Relaxed structures from a DFT study of Si on Mo's site at the 1/2⟨111⟩ screw dislocation in Mo (Im-3m)

They can include metastable forms and reference structures, such as a clean host or a free molecule. Learned potentials proposed many of the starting structures, and made any amorphous part.

The defect in the dipole's cell (Mo692Si), relaxed in PBEsol with the first 510 atoms held:
693
Lattice="26.8772 -24.396 1.3538 26.8772 24.396 -1.3538 0 0 8.1315" pbc="T T T"
Mo 27.551 21.079 -1.038
Mo 14.741 12.197 -0.55
Mo 18.612 9.994 -0.378
Mo 18.611 14.401 -0.379
Mo 18.619 5.584 -0.28
Mo 22.465 7.778 -0.258
Mo 26.304 9.98 -0.275
Mo 22.466 12.197 -0.3
Mo 26.304 14.414 -0.275
Mo 22.464 16.616 -0.258
Mo 30.125 16.645 -0.294
Mo 30.104 3.303 -0.164
Mo 26.291 5.543 -0.197
Mo 26.291 18.851 -0.195
Mo 30.104 21.093 -0.162
Mo 18.591 1.157 -0.052
Mo 9.552 3.385 -0.087
Mo 22.445 3.35 -0.132
Mo 26.25 1.105 -0.048
Mo 26.25 23.29 -0.046
Mo 9.573 7.785 0.066
Mo 33.864 -3.379 0.217
Mo 18.54 -3.298 0.217
Mo 37.721 -1.165 0.218
Mo 14.756 -1.093 0.219
Mo 46.767 -3.369 0.291
Mo 13.46 5.582 0.335
Mo 13.452 9.99 0.295
Mo 42.921 -1.168 0.367
Mo 4.481 -1.073 0.375
Mo 50.574 -1.123 0.409
Mo 46.715 1.072 0.525
Mo 8.275 1.167 0.533
Mo 17.328 7.789 0.514
Mo 17.321 12.197 0.467
Mo 37.745 -9.991 0.606
Mo 37.737 -5.582 0.565
Mo 4.43 3.369 0.609
Mo 21.183 9.991 0.593
Mo 25.027 12.197 0.622
Mo 21.183 14.403 0.593
Mo 28.854 14.42 0.602
Mo 13.476 1.164 0.683
Mo 17.332 3.379 0.684
Mo 28.844 5.531 0.683
Mo 21.181 5.573 0.682
Mo 25.023 7.767 0.661
Mo 25.022 16.627 0.661
Mo 21.18 18.821 0.681
Mo 28.843 18.864 0.685
Mo 41.624 -7.786 0.834
Mo 10.882 -3.336 0.824
Mo 28.804 1.088 0.845
Mo 24.998 3.333 0.777
Mo 8.274 5.585 0.841
Mo 24.997 21.062 0.779
Mo 24.946 -1.106 0.948
Mo 21.143 1.14 0.86
Mo 28.752 -3.35 1.032
Mo 41.644 -3.385 0.987
Mo 32.605 -1.158 0.952
Mo 17.288 -1.068 1.019
Mo 24.905 -18.852 1.096
Mo 45.495 -5.585 1.072
Mo 24.905 -5.544 1.097
Mo 21.092 -3.304 1.065
Mo 12.16 3.405 1.129
Mo 12.16 7.783 1.13
Mo 32.578 -18.811 1.182
Mo 28.732 -16.617 1.158
Mo 24.893 -14.415 1.175
Mo 28.731 -12.198 1.2
Mo 24.893 -9.98 1.175
Mo 21.071 -7.75 1.196
Mo 28.732 -7.779 1.159
Mo 32.578 -5.584 1.18
Mo 49.321 -3.351 1.222
Mo 7.031 -1.067 1.238
Mo 32.585 -14.402 1.279
Mo 32.585 -9.994 1.279
Mo 36.428 -3.385 1.264
Mo 45.468 -1.158 1.301
Mo 16.033 9.992 1.327
Mo 16.033 14.403 1.326
Mo 36.455 -12.198 1.45
Mo 36.449 -7.785 1.418
Mo 13.438 -3.337 1.432
Mo 3.176 1.141 1.397
Mo 49.269 1.088 1.41
Mo 16.046 5.584 1.418
Mo 19.9 7.787 1.502
Mo 23.747 9.985 1.53
Mo 19.897 12.197 1.456
Mo 27.58 12.197 1.513
Mo 23.747 14.409 1.53
Mo 19.899 16.607 1.502
Mo 31.394 18.871 1.538
Mo 40.328 -9.991 1.648
Mo 10.846 1.166 1.581
Mo 6.988 3.379 1.576
Mo 19.891 3.368 1.649
Mo 23.737 5.558 1.61
Mo 27.576 7.757 1.552
Mo 27.576 16.637 1.553
Mo 23.736 18.836 1.611
Mo 40.336 -5.583 1.687
Mo 31.358 1.073 1.729
Mo 16.045 1.166 1.726
Mo 27.551 3.316 1.671
Mo 27.551 21.079 1.672
Mo 27.5 -23.273 1.845
Mo 27.5 -1.123 1.845
Mo 23.697 1.122 1.766
Mo 23.645 -21.079 1.938
Mo 44.204 -7.79 1.866
Mo 23.645 -3.317 1.94
Mo 35.151 -1.167 1.885
Mo 19.838 -1.074 1.882
Mo 10.861 5.582 1.923
Mo 27.46 -18.837 2
Mo 27.46 -5.559 2.001
Mo 31.305 -3.369 1.962
Mo 44.208 -3.379 2.035
Mo 5.78 -3.297 2.04
Mo 40.35 -1.167 2.029
Mo 9.564 -1.092 2.039
Mo 23.621 -16.638 2.058
Mo 31.297 -16.608 2.109
Mo 27.449 -14.409 2.081
Mo 23.616 -12.198 2.098
Mo 27.449 -9.986 2.081
Mo 23.62 -7.758 2.059
Mo 31.297 -7.788 2.109
Mo 19.802 -5.525 2.075
Mo 15.989 -3.308 2.129
Mo 31.3 -12.198 2.155
Mo 35.15 -5.585 2.193
Mo 1.927 -1.089 2.201
Mo 48.02 -1.142 2.214
Mo 14.747 7.785 2.193
Mo 14.741 12.197 2.161
Mo 35.164 -14.403 2.285
Mo 35.163 -9.993 2.284
Mo 51.823 1.105 2.303
Mo 5.729 1.157 2.31
Mo 14.768 3.384 2.347
Mo 18.612 9.994 2.332
Mo 18.611 14.401 2.332
Mo 47.969 3.303 2.419
Mo 18.619 5.584 2.431
Mo 26.304 9.98 2.436
Mo 22.466 12.197 2.411
Mo 26.304 14.414 2.436
Mo 30.125 16.645 2.417
Mo 39.037 -12.198 2.483
Mo 39.036 -7.784 2.481
Mo 39.037 -3.406 2.482
Mo 12.159 -1.109 2.486
Mo 30.104 3.303 2.546
Mo 26.291 5.543 2.514
Mo 22.465 7.778 2.452
Mo 22.464 16.616 2.452
Mo 26.291 18.851 2.515
Mo 30.104 21.093 2.549
Mo 9.552 3.385 2.624
Mo 22.445 3.35 2.579
Mo 26.25 1.105 2.663
Mo 18.591 1.157 2.659
Mo 26.25 23.29 2.665
Mo 26.199 -21.062 2.832
Mo 42.922 -5.586 2.769
Mo 8.331 -3.307 2.838
Mo 26.198 -3.333 2.834
Mo 22.392 -1.089 2.766
Mo 30.053 -1.141 2.751
Mo 9.573 7.785 2.777
Mo 22.353 -18.865 2.926
Mo 30.016 -18.822 2.929
Mo 26.174 -16.628 2.949
Mo 26.174 -7.768 2.95
Mo 30.016 -5.574 2.929
Mo 22.352 -5.531 2.928
Mo 33.864 -3.379 2.928
Mo 18.54 -3.298 2.928
Mo 37.721 -1.165 2.929
Mo 14.756 -1.093 2.93
Mo 30.013 -14.404 3.018
Mo 26.17 -12.198 2.989
Mo 22.342 -9.975 3.01
Mo 30.013 -9.992 3.018
Mo 46.767 -3.369 3.001
Mo 13.46 5.582 3.046
Mo 13.452 9.99 3.005
Mo 33.869 -16.606 3.099
Mo 33.875 -12.198 3.144
Mo 33.869 -7.79 3.097
Mo 42.921 -1.168 3.078
Mo 4.481 -1.073 3.086
Mo 50.574 -1.123 3.12
Mo 46.715 1.072 3.236
Mo 8.275 1.167 3.243
Mo 17.328 7.789 3.224
Mo 17.321 12.197 3.178
Mo 37.745 -14.406 3.317
Mo 37.745 -9.991 3.316
Mo 37.737 -5.582 3.276
Mo 4.43 3.369 3.32
Mo 21.183 9.991 3.303
Mo 25.027 12.197 3.332
Mo 21.183 14.403 3.303
Mo 28.854 14.42 3.313
Mo 13.476 1.164 3.394
Mo 17.332 3.379 3.394
Mo 28.844 5.531 3.393
Mo 21.181 5.573 3.393
Mo 25.023 7.767 3.371
Mo 25.022 16.627 3.372
Mo 21.18 18.821 3.392
Mo 28.844 18.864 3.396
Mo 41.624 -7.786 3.545
Mo 10.882 -3.336 3.535
Mo 24.998 3.333 3.488
Mo 24.997 21.062 3.489
Mo 21.143 1.14 3.571
Mo 28.804 1.088 3.556
Mo 8.274 5.585 3.552
Mo 28.753 -21.045 3.743
Mo 28.752 -3.35 3.743
Mo 41.644 -3.385 3.697
Mo 32.605 -1.158 3.663
Mo 17.288 -1.068 3.73
Mo 24.946 -1.106 3.658
Mo 24.905 -18.852 3.806
Mo 45.495 -5.585 3.782
Mo 24.905 -5.544 3.808
Mo 21.092 -3.304 3.775
Mo 12.16 3.405 3.839
Mo 12.16 7.783 3.84
Mo 32.578 -18.811 3.893
Mo 28.732 -16.617 3.869
Mo 24.893 -14.415 3.885
Mo 28.731 -12.198 3.911
Mo 24.893 -9.98 3.886
Mo 21.071 -7.75 3.906
Mo 28.732 -7.779 3.869
Mo 32.578 -5.584 3.891
Mo 49.321 -3.351 3.932
Mo 7.031 -1.067 3.949
Mo 32.585 -14.402 3.989
Mo 32.585 -9.994 3.989
Mo 36.429 -3.385 3.975
Mo 45.468 -1.158 4.011
Mo 16.033 9.992 4.037
Mo 16.033 14.403 4.036
Mo 36.449 -7.785 4.129
Mo 13.438 -3.337 4.143
Mo 3.176 1.141 4.108
Mo 49.269 1.088 4.12
Mo 16.046 5.584 4.129
Mo 36.455 -12.198 4.161
Mo 19.9 7.787 4.213
Mo 23.747 9.985 4.24
Mo 19.897 12.197 4.166
Mo 27.58 12.197 4.223
Mo 23.747 14.409 4.24
Mo 19.899 16.607 4.212
Mo 31.394 18.871 4.248
Mo 10.846 1.166 4.292
Mo 6.988 3.379 4.286
Mo 23.737 5.558 4.321
Mo 27.576 7.757 4.262
Mo 27.576 16.637 4.264
Mo 23.736 18.836 4.321
Mo 40.328 -9.991 4.359
Mo 40.336 -5.583 4.398
Mo 31.358 1.073 4.439
Mo 16.045 1.166 4.437
Mo 27.551 3.316 4.381
Mo 19.891 3.368 4.359
Mo 27.551 21.079 4.383
Mo 23.697 1.122 4.476
Mo 27.5 -23.273 4.556
Mo 23.645 -21.079 4.649
Mo 44.204 -7.79 4.576
Mo 35.151 -1.167 4.596
Mo 19.838 -1.074 4.593
Mo 27.5 -1.123 4.556
Mo 10.861 5.582 4.634
Mo 27.46 -18.837 4.71
Mo 27.46 -5.559 4.711
Mo 31.305 -3.369 4.673
Mo 44.209 -3.379 4.746
Mo 23.645 -3.317 4.651
Mo 40.351 -1.167 4.739
Mo 9.564 -1.092 4.749
Mo 23.621 -16.638 4.768
Mo 31.297 -16.608 4.82
Mo 27.449 -14.409 4.792
Mo 23.616 -12.198 4.809
Mo 27.449 -9.986 4.792
Mo 23.62 -7.758 4.77
Mo 31.297 -7.788 4.819
Mo 19.802 -5.525 4.785
Mo 5.78 -3.298 4.751
Mo 15.989 -3.308 4.839
Mo 31.3 -12.198 4.865
Mo 35.15 -5.585 4.903
Mo 1.927 -1.089 4.911
Mo 48.02 -1.142 4.924
Mo 14.747 7.785 4.903
Mo 14.741 12.197 4.871
Mo 35.164 -14.403 4.996
Mo 35.163 -9.993 4.995
Mo 51.823 1.105 5.013
Mo 5.729 1.157 5.021
Mo 18.612 9.994 5.043
Mo 18.611 14.401 5.042
Mo 47.969 3.303 5.129
Mo 14.768 3.384 5.058
Mo 18.619 5.584 5.141
Mo 26.304 9.98 5.146
Mo 22.466 12.197 5.121
Mo 26.304 14.414 5.146
Mo 30.125 16.645 5.127
Mo 39.037 -12.198 5.193
Mo 39.036 -7.784 5.192
Mo 39.037 -3.406 5.193
Mo 12.159 -1.109 5.196
Mo 26.291 5.543 5.224
Mo 22.465 7.778 5.163
Mo 22.464 16.616 5.163
Mo 26.291 18.851 5.226
Mo 30.104 3.303 5.257
Mo 9.552 3.385 5.334
Mo 22.445 3.35 5.289
Mo 30.104 21.093 5.259
Mo 26.25 1.105 5.373
Mo 18.591 1.157 5.369
Mo 26.25 23.29 5.375
Mo 26.199 -21.062 5.543
Mo 42.922 -5.586 5.48
Mo 8.331 -3.307 5.549
Mo 26.198 -3.333 5.544
Mo 22.392 -1.089 5.476
Mo 30.053 -1.141 5.462
Mo 9.573 7.785 5.487
Mo 22.353 -18.865 5.636
Mo 30.016 -18.822 5.64
Mo 30.016 -5.574 5.639
Mo 22.352 -5.531 5.639
Mo 33.864 -3.379 5.638
Mo 18.54 -3.298 5.638
Mo 37.721 -1.164 5.639
Mo 14.756 -1.093 5.64
Mo 26.174 -16.628 5.66
Mo 30.013 -14.404 5.729
Mo 26.17 -12.198 5.7
Mo 22.342 -9.975 5.72
Mo 30.013 -9.992 5.729
Mo 26.174 -7.768 5.661
Mo 46.767 -3.369 5.712
Mo 13.452 9.99 5.716
Mo 33.869 -16.606 5.809
Mo 33.869 -7.79 5.808
Mo 42.921 -1.168 5.788
Mo 4.481 -1.073 5.796
Mo 50.574 -1.123 5.83
Mo 13.46 5.582 5.756
Mo 33.875 -12.198 5.854
Mo 46.715 1.072 5.946
Mo 17.328 7.789 5.935
Mo 17.321 12.197 5.888
Mo 37.745 -14.406 6.027
Mo 37.745 -9.991 6.027
Mo 37.737 -5.582 5.986
Mo 8.275 1.167 5.954
Mo 4.43 3.369 6.03
Mo 21.183 9.991 6.014
Mo 25.027 12.197 6.043
Mo 21.183 14.403 6.014
Mo 28.854 14.42 6.024
Mo 13.476 1.164 6.105
Mo 17.332 3.379 6.105
Mo 28.844 5.531 6.104
Mo 21.181 5.573 6.103
Mo 25.023 7.767 6.082
Mo 25.022 16.627 6.083
Mo 21.18 18.821 6.103
Mo 28.844 18.864 6.107
Mo 10.882 -3.336 6.245
Mo 24.998 3.333 6.198
Mo 24.997 21.062 6.2
Mo 41.624 -7.786 6.255
Mo 21.143 1.14 6.281
Mo 28.804 1.088 6.266
Mo 8.274 5.585 6.262
Mo 41.644 -3.385 6.408
Mo 32.605 -1.158 6.374
Mo 17.288 -1.068 6.44
Mo 24.946 -1.106 6.369
Mo 28.753 -21.045 6.454
Mo 24.905 -18.852 6.517
Mo 45.495 -5.585 6.493
Mo 24.905 -5.544 6.518
Mo 28.752 -3.35 6.453
Mo 21.092 -3.304 6.486
Mo 32.578 -18.811 6.603
Mo 28.732 -16.617 6.579
Mo 24.893 -14.415 6.596
Mo 28.731 -12.198 6.621
Mo 24.893 -9.98 6.596
Mo 21.071 -7.75 6.617
Mo 28.732 -7.779 6.58
Mo 32.578 -5.584 6.601
Mo 49.321 -3.351 6.643
Mo 12.16 3.405 6.55
Mo 12.16 7.783 6.551
Mo 32.585 -14.402 6.7
Mo 32.585 -9.994 6.7
Mo 36.428 -3.385 6.685
Mo 45.468 -1.158 6.722
Mo 7.031 -1.067 6.659
Mo 16.033 9.992 6.748
Mo 16.033 14.403 6.747
Mo 36.449 -7.785 6.839
Mo 3.176 1.141 6.819
Mo 49.269 1.088 6.83
Mo 16.046 5.584 6.839
Mo 36.455 -12.198 6.871
Mo 13.438 -3.337 6.854
Mo 19.9 7.787 6.924
Mo 19.897 12.197 6.877
Mo 27.58 12.197 6.934
Mo 19.899 16.607 6.923
Mo 10.846 1.166 7.003
Mo 6.988 3.379 6.997
Mo 23.737 5.558 7.032
Mo 27.576 7.757 6.973
Mo 23.747 9.985 6.951
Mo 23.747 14.409 6.951
Mo 27.576 16.637 6.974
Mo 23.736 18.836 7.032
Mo 31.394 18.871 6.959
Mo 40.328 -9.991 7.069
Mo 40.336 -5.583 7.108
Mo 31.358 1.073 7.149
Mo 16.045 1.166 7.148
Mo 27.551 3.316 7.092
Mo 19.891 3.368 7.07
Mo 23.697 1.122 7.187
Mo 27.5 -23.273 7.266
Mo 44.204 -7.79 7.287
Mo 35.152 -1.167 7.306
Mo 19.838 -1.074 7.304
Mo 27.5 -1.123 7.266
Mo 10.861 5.582 7.345
Mo 23.645 -21.079 7.359
Mo 27.46 -18.837 7.421
Mo 27.46 -5.559 7.421
Mo 31.305 -3.369 7.383
Mo 23.645 -3.317 7.361
Mo 40.351 -1.167 7.449
Mo 23.621 -16.638 7.479
Mo 31.297 -16.608 7.53
Mo 27.449 -14.409 7.502
Mo 23.616 -12.198 7.519
Mo 27.449 -9.986 7.502
Mo 23.62 -7.758 7.48
Mo 31.297 -7.788 7.529
Mo 19.802 -5.525 7.496
Mo 44.209 -3.379 7.457
Mo 5.78 -3.297 7.462
Mo 15.989 -3.308 7.55
Mo 9.564 -1.092 7.46
Mo 31.3 -12.198 7.575
Mo 35.15 -5.585 7.614
Mo 1.927 -1.089 7.622
Mo 48.02 -1.142 7.634
Mo 14.747 7.785 7.614
Mo 35.164 -14.403 7.705
Mo 35.163 -9.993 7.705
Mo 51.823 1.105 7.724
Mo 5.729 1.157 7.732
Mo 47.969 3.303 7.84
Mo 14.768 3.384 7.769
Mo 39.037 -12.198 7.903
Mo 39.036 -7.784 7.902
Mo 39.037 -3.406 7.904
Mo 12.159 -1.109 7.907
Mo 42.922 -5.586 8.191
Mo 22.392 -1.089 8.187
Mo 30.053 -1.141 8.172
Mo 26.199 -21.062 8.253
Mo 22.353 -18.865 8.346
Mo 30.016 -5.574 8.349
Mo 22.352 -5.531 8.349
Mo 8.33 -3.307 8.26
Mo 26.198 -3.333 8.254
Mo 30.016 -18.822 8.35
Mo 26.174 -16.628 8.37
Mo 30.013 -14.404 8.439
Mo 26.17 -12.198 8.41
Mo 22.342 -9.975 8.43
Mo 30.013 -9.992 8.439
Mo 26.174 -7.768 8.371
Mo 33.869 -16.606 8.519
Mo 33.869 -7.79 8.518
Mo 33.875 -12.198 8.564
Mo 37.745 -14.406 8.737
Mo 28.753 -21.045 9.164
Mo 37.753 12.194 -0.607
Mo 33.943 9.976 -0.44
Mo 33.947 14.417 -0.442
Mo 30.126 7.75 -0.295
Mo 30.129 12.197 -0.336
Mo 44.127 5.53 -0.097
Mo 40.314 3.342 0.076
Mo 40.287 7.809 0.126
Mo 40.289 12.16 0.14
Mo 36.492 5.552 0.41
Mo 36.494 9.982 0.354
Mo 36.491 14.407 0.351
Mo 14.707 -5.547 0.491
Mo 32.673 7.751 0.539
Mo 32.673 12.197 0.497
Mo 32.673 16.645 0.54
Mo 28.855 9.975 0.602
Mo 10.887 -7.776 0.75
Mo 36.441 1.093 0.683
Mo 32.659 3.298 0.684
Mo 46.678 5.526 0.719
Mo 42.863 3.311 0.772
Mo 42.851 7.762 0.916
Mo 7.066 -5.527 0.997
Mo 39.037 1.112 1.126
Mo 39.035 5.563 1.128
Mo 39.028 9.986 1.138
Mo 21.072 -16.646 1.193
Mo 21.069 -12.198 1.237
Mo 17.25 -14.42 1.34
Mo 17.249 -9.98 1.343
Mo 17.252 -5.53 1.258
Mo 35.214 7.758 1.343
Mo 35.214 12.197 1.31
Mo 35.218 16.637 1.34
Mo 31.402 9.973 1.449
Mo 13.432 -7.776 1.505
Mo 35.209 3.309 1.486
Mo 31.397 5.525 1.538
Mo 31.402 14.421 1.451
Mo 41.632 1.091 1.569
Mo 45.417 3.297 1.568
Mo 9.613 -5.546 1.764
Mo 41.574 5.561 1.838
Mo 41.587 9.981 1.901
Mo 37.762 7.773 2.113
Mo 37.761 12.195 2.1
Mo 19.799 -14.423 2.163
Mo 19.794 -9.975 2.162
Mo 37.759 3.345 2.177
Mo 15.975 -12.202 2.303
Mo 15.977 -7.763 2.275
Mo 33.955 9.976 2.267
Mo 33.951 14.416 2.267
Mo 44.164 1.068 2.372
Mo 33.951 5.531 2.351
Mo 30.125 7.749 2.414
Mo 30.127 12.199 2.373
Mo 12.158 -9.993 2.482
Mo 12.16 -5.559 2.484
Mo 33.909 1.068 2.593
Mo 44.124 5.531 2.614
Mo 40.315 3.345 2.788
Mo 40.313 7.773 2.853
Mo 40.312 12.195 2.868
Mo 22.341 -14.42 3.007
Mo 18.521 -16.643 3.068
Mo 18.52 -12.201 3.112
Mo 18.525 -7.751 3.071
Mo 36.5 5.561 3.128
Mo 36.488 9.982 3.066
Mo 36.498 14.397 3.069
Mo 14.706 -5.544 3.2
Mo 32.676 12.194 3.209
Mo 14.698 -9.999 3.252
Mo 32.676 7.753 3.251
Mo 28.856 9.975 3.313
Mo 32.671 16.646 3.252
Mo 36.442 1.092 3.395
Mo 32.657 3.298 3.396
Mo 46.678 5.525 3.427
Mo 10.886 -7.779 3.458
Mo 42.865 3.309 3.479
Mo 42.86 7.758 3.624
Mo 7.068 -5.529 3.707
Mo 39.039 1.112 3.832
Mo 39.038 5.563 3.839
Mo 39.047 9.986 3.829
Mo 21.072 -16.647 3.905
Mo 21.07 -12.197 3.949
Mo 17.252 -5.53 3.97
Mo 35.221 12.194 4.018
Mo 35.22 16.634 4.047
Mo 17.243 -14.42 4.054
Mo 17.246 -9.98 4.055
Mo 35.223 7.762 4.051
Mo 13.433 -7.779 4.218
Mo 35.211 3.311 4.193
Mo 31.397 5.526 4.247
Mo 31.398 9.973 4.158
Mo 31.402 14.421 4.16
Mo 41.633 1.093 4.281
Mo 45.415 3.298 4.28
Mo 9.614 -5.544 4.476
Mo 41.582 5.552 4.556
Mo 41.58 9.981 4.613
Mo 37.788 7.809 4.841
Mo 37.784 12.16 4.827
Mo 19.795 -14.422 4.872
Mo 19.794 -9.974 4.872
Mo 37.761 3.342 4.889
Mo 15.983 -12.199 5.011
Mo 15.979 -7.76 4.982
Mo 33.948 9.976 4.98
Mo 33.947 14.417 4.979
Mo 44.165 1.066 5.082
Mo 33.947 5.53 5.063
Mo 30.125 7.75 5.126
Mo 30.128 12.197 5.085
Mo 12.161 -9.993 5.193
Mo 12.161 -5.559 5.192
Mo 33.91 1.068 5.304
Mo 44.129 5.529 5.323
Mo 40.315 3.342 5.496
Mo 40.321 7.774 5.559
Mo 22.342 -14.42 5.719
Mo 18.524 -16.645 5.78
Mo 18.524 -12.199 5.824
Mo 18.523 -7.751 5.783
Mo 36.493 5.55 5.832
Mo 36.491 9.982 5.777
Mo 36.492 14.408 5.772
Mo 14.707 -5.546 5.912
Mo 32.676 12.195 5.917
Mo 14.705 -9.99 5.97
Mo 32.675 7.752 5.958
Mo 28.853 9.975 6.023
Mo 32.673 16.645 5.961
Mo 36.441 1.094 6.105
Mo 32.658 3.298 6.106
Mo 46.679 5.525 6.139
Mo 10.887 -7.775 6.17
Mo 42.862 3.313 6.193
Mo 42.859 7.76 6.338
Mo 7.067 -5.53 6.419
Mo 39.038 1.112 6.545
Mo 39.036 5.559 6.549
Mo 21.071 -16.645 6.614
Si 39.037 9.981 6.55
Mo 21.068 -12.198 6.658
Mo 17.254 -5.527 6.679
Mo 35.215 12.196 6.728
Mo 17.254 -14.42 6.761
Mo 17.25 -9.979 6.764
Mo 35.215 7.76 6.761
Mo 35.221 16.632 6.758
Mo 13.443 -12.202 6.928
Mo 13.432 -7.777 6.926
Mo 35.212 3.313 6.904
Mo 31.404 9.973 6.869
Mo 31.402 14.421 6.871
Mo 41.632 1.093 6.991
Mo 45.416 3.297 6.99
Mo 31.396 5.525 6.958
Mo 9.614 -5.546 7.185
Mo 41.581 5.55 7.266
Mo 41.584 9.982 7.321
Mo 37.754 7.774 7.539
Mo 19.793 -14.422 7.583
Mo 19.795 -9.974 7.583
Mo 37.76 3.343 7.6
Mo 15.982 -12.2 7.724
Mo 15.976 -7.765 7.696
Mo 44.164 1.068 7.792
Mo 33.945 5.529 7.774
Mo 12.16 -9.991 7.903
Mo 12.16 -5.558 7.904
Mo 33.908 1.066 8.014
Mo 22.344 -14.42 8.429
Mo 18.522 -16.644 8.493
Mo 18.521 -12.201 8.536
Mo 18.523 -7.751 8.493
Mo 14.704 -9.989 8.681
